Relaxed surfaces of Sb2Se2S (Pnma)

Miller indices refer to the conventional cell with roughly a = 11.7 Å, b = 3.9 Å, c = 11.3 Å. A slab's termination, or an adsorbate's site, needn't be the most stable one. Unless it was free, the lattice is the bulk crystal's, which may come from another functional.

A (100) slab (4 S, 8 Sb and 8 Se atoms), relaxed in r2SCAN+rVV10:
20
Lattice="3.9415 0 0 0 11.4756 0 0 0 25.2908" pbc="T T F"
Se 2.956 9.408 7.128
Se 0.985 6.361 7.905
Sb 0.985 11.114 8.007
S 2.956 1.462 9.206
Sb 2.956 7.59 9.164
Sb 0.985 3.655 10.028
S 0.985 10.122 10.225
Se 2.956 5.123 11.108
Sb 2.956 0.346 11.389
Se 0.985 2.194 12.214
Se 2.956 7.932 13.077
Sb 0.985 6.084 13.901
Se 0.985 10.861 14.183
S 2.956 4.384 15.066
Sb 2.956 9.393 15.263
Sb 0.985 1.852 16.127
S 0.985 7.2 16.085
Sb 2.956 5.376 17.284
Se 2.956 0.623 17.386
Se 0.985 3.67 18.163

A (301) slab (12 S, 24 Sb and 24 Se atoms), relaxed in r2SCAN+rVV10 with the first 28 atoms held:
60
Lattice="3.9415 0 0 0 36.4613 0 0 0 28.0601" pbc="T T F"
Sb 2.956 24.242 11.74
Sb 0.985 10.267 11.809
Se 0.985 22.261 11.908
Sb 2.956 6.633 11.957
Sb 0.985 17.962 12.324
Se 2.956 2.334 12.373
Sb 0.985 0.353 12.54
Sb 2.956 14.328 12.472
Sb 0.985 32.324 13.144
S 2.956 34.802 13.075
Se 0.985 8.08 13.32
Se 2.956 11.171 13.361
Se 2.956 30.651 13.796
S 2.956 19.204 13.994
S 0.985 16.226 14.066
Se 0.985 4.779 14.264
Se 0.985 24.259 14.699
Se 2.956 27.35 14.74
Sb 2.956 3.106 14.916
S 0.985 0.628 14.985
Sb 2.956 35.078 15.52
Sb 0.985 21.102 15.589
Sb 2.956 17.468 15.737
Se 0.985 33.097 15.687
Sb 0.985 28.797 16.103
Se 2.956 13.169 16.153
Sb 0.985 11.188 16.32
Sb 2.956 25.164 16.251
Se 2.956 5.37 7.253
Se 0.985 2.013 7.682
Sb 0.985 6.869 8.561
Se 2.956 27.997 8.565
Sb 0.985 26.04 8.826
Sb 2.956 3.277 8.878
S 2.956 24.018 9.31
Sb 0.985 21.493 9.402
Se 2.956 19.776 9.76
S 2.956 8.272 10.147
S 0.985 5.298 10.403
Se 0.985 30.57 10.411
Se 0.985 13.394 10.927
Se 2.956 16.511 10.978
Sb 2.956 28.901 11.062
S 0.985 26.286 11.242
S 2.956 9.145 16.818
Sb 0.985 6.529 16.998
Se 0.985 18.92 17.082
Se 2.956 22.037 17.134
Se 2.956 4.861 17.649
S 2.956 30.132 17.657
S 0.985 27.159 17.914
Se 0.985 15.655 18.3
Sb 2.956 13.937 18.658
S 0.985 11.412 18.75
Sb 2.956 9.39 19.234
Sb 0.985 32.154 19.182
Se 0.985 7.433 19.495
Sb 2.956 28.561 19.499
Se 2.956 33.418 20.378
Se 0.985 30.061 20.807

A (201) slab (8 S, 16 Sb and 16 Se atoms), relaxed in r2SCAN+rVV10 with the first 20 atoms held:
40
Lattice="3.9415 0 0 0 25.9032 0 0 0 27.3688" pbc="T T F"
S 2.956 21.814 11.387
Sb 0.985 9.015 12.46
Sb 0.985 13.544 12.518
Se 2.956 15.529 12.642
Se 0.985 0.809 12.822
S 2.956 11.476 12.754
Se 2.956 7.264 12.862
Sb 2.956 19.842 12.858
Sb 0.985 23.459 13.241
Se 2.956 3.861 13.313
Se 0.985 21.075 14.417
Sb 2.956 1.477 14.49
Sb 0.985 5.093 14.873
Se 0.985 17.672 14.869
Se 2.956 24.127 14.909
S 0.985 13.46 14.977
Se 0.985 9.407 15.089
Sb 2.956 11.392 15.213
Sb 2.956 15.921 15.271
S 0.985 3.122 16.344
Sb 0.985 24.707 7.195
Sb 0.985 3.408 7.277
Se 2.956 5.39 7.303
Se 2.956 22.954 7.311
S 2.956 1.358 7.48
Se 0.985 16.065 7.893
Se 2.956 19.431 8.043
Sb 2.956 17.109 9.289
Se 0.985 7.682 9.503
Sb 0.985 20.741 9.558
S 0.985 3.316 9.709
Se 0.985 25.127 9.772
Sb 2.956 1.246 9.923
Sb 2.956 5.934 9.897
S 0.985 18.848 11.102
S 2.956 6.1 16.644
Sb 2.956 4.222 18.168
Sb 0.985 7.83 18.495
Se 0.985 5.476 19.712
Se 2.956 8.825 19.92

A (101) slab (8 S, 16 Sb and 16 Se atoms), relaxed in r2SCAN+rVV10:
40
Lattice="3.9415 0 0 0 16.6105 0 0 0 32.0219" pbc="T T F"
Se 0.985 12.772 7.55
Se 2.956 15.919 8.722
Se 2.956 2.856 8.963
Sb 2.956 13.308 9.205
Sb 0.985 4.558 9.412
Sb 0.985 0.092 10.532
S 2.956 6.877 10.492
Sb 0.985 8.88 10.938
S 0.985 14.441 11.48
Se 2.956 10.727 11.672
Se 0.985 4.125 11.988
S 2.956 0.56 12.632
Sb 2.956 5.991 12.783
S 0.985 8.016 13.223
Sb 2.956 14.848 13.434
Sb 2.956 10.336 14.307
Se 0.985 12.112 14.461
Sb 0.985 1.515 14.858
Se 0.985 15.529 15.322
Se 0.985 4.722 15.361
Se 2.956 1.698 16.661
Se 2.956 7.501 16.7
Sb 2.956 4.905 17.163
Se 2.956 10.918 17.561
Sb 0.985 12.695 17.714
Sb 0.985 8.182 18.587
S 2.956 15.014 18.799
Sb 0.985 0.429 19.239
S 0.985 5.859 19.389
Se 2.956 2.294 20.034
Se 0.985 12.303 20.35
S 2.956 8.589 20.542
Sb 2.956 14.15 21.084
Sb 2.956 6.328 21.49
S 0.985 16.154 21.53
Sb 2.956 1.862 22.609
Sb 0.985 9.722 22.817
Se 0.985 3.564 23.059
Se 0.985 7.112 23.3
Se 2.956 10.258 24.472
